Relaxed structures: Pnnm NiSb2(101) on Fm-3m Ag(100)

1 cell of NiSb2(101) on 5 of Ag(100), with [10-1] along [01-3]; the film is strained by +2.5% and +0.1% in the plane and −0.9% along its normal. The learned potential PET-MAD placed the film on the substrate, for up to three pairs of terminations. DFT then relaxed up to 6 Å on each side of the interface, with the rest of the substrate held and the rest of the film rigid, and the same atoms of each slab alone.

The interface (30 Ag, 8 Ni and 16 Sb atoms), relaxed in r2SCAN+rVV10:
54
Lattice="2.8869 5.7737 0 -5.7737 2.8869 0 0 0 35.84" pbc="T T F"
Ag -1.446 1.445 6.837
Ag -4.333 4.332 6.837
Ag -1.446 4.332 6.837
Ag 1.441 4.332 6.837
Ag -1.446 7.219 6.837
Ag -2.889 2.887 8.845
Ag -0.002 2.887 8.845
Ag -2.889 5.774 8.845
Ag -0.002 5.774 8.845
Ag 2.885 5.774 8.845
Ag -1.443 1.445 10.891
Ag -4.33 4.332 10.891
Ag -1.443 4.332 10.891
Ag 1.444 4.332 10.891
Ag -1.443 7.219 10.891
Ag -5.767 2.893 12.918
Ag -2.887 2.88 12.935
Ag 0 2.892 12.923
Ag -2.882 5.784 12.911
Ag 0.006 5.771 12.926
Ag -4.329 4.347 14.934
Ag -1.44 4.354 14.943
Ag -1.446 1.421 14.972
Ag 1.484 4.343 14.976
Ag -1.453 7.204 14.994
Ag 0.049 2.844 16.919
Ag -2.901 2.959 16.894
Ag 0.054 5.731 17.008
Ag -0.011 0.037 17.105
Ag -2.945 5.8 17.114
Sb -1.321 3.909 19.093
Sb -1.142 7.359 19.091
Ni -3.81 4.046 19.559
Ni 0.478 5.512 19.715
Sb -0.511 1.335 20.126
Sb -3.673 6.509 20.185
Sb -3.036 3.544 21.965
Sb -0.392 5.827 22.056
Ni -1.386 1.677 22.629
Ni -2.866 6.014 22.64
Sb 0.43 3.353 23.28
Sb -2.6 8.487 23.265
Sb -2.278 2.04 25.03
Sb -2.043 5.537 25.031
Ni -0.446 3.672 25.762
Ni -1.838 7.98 25.762
Sb -4.541 4.721 26.178
Sb 1.456 5.33 26.182
Sb -1.668 3.202 28.079
Sb -1.476 6.716 28.078
Ni -4.207 3.411 28.215
Ni 0.211 4.807 28.222
Sb -0.866 0.605 29.077
Sb -4.032 5.8 29.079

The strained slab of Pnnm NiSb2(101) alone (8 Ni and 16 Sb atoms), relaxed in r2SCAN+rVV10:
24
Lattice="2.8869 5.7737 0 -5.7737 2.8869 0 0 0 23.04" pbc="T T F"
Sb -3.588 2.387 6.54
Sb -0.968 4.686 6.539
Ni -3.408 4.777 7.359
Ni 0.835 6.264 7.36
Sb -0.181 2.112 7.545
Sb -3.234 7.247 7.545
Sb -2.994 3.612 9.457
Sb -0.346 5.896 9.456
Ni -1.339 1.755 9.961
Ni -2.825 6.107 9.961
Sb -5.482 2.768 10.633
Sb 0.471 3.4 10.633
Sb -2.284 2.012 12.377
Sb -2.049 5.509 12.378
Ni -0.453 3.644 13.109
Ni -1.845 7.952 13.108
Sb -4.547 4.692 13.524
Sb 1.45 5.301 13.529
Sb -1.674 3.174 15.426
Sb -1.482 6.687 15.425
Ni -4.214 3.382 15.562
Ni 0.205 4.778 15.568
Sb -0.873 0.577 16.424
Sb -4.039 5.772 16.426
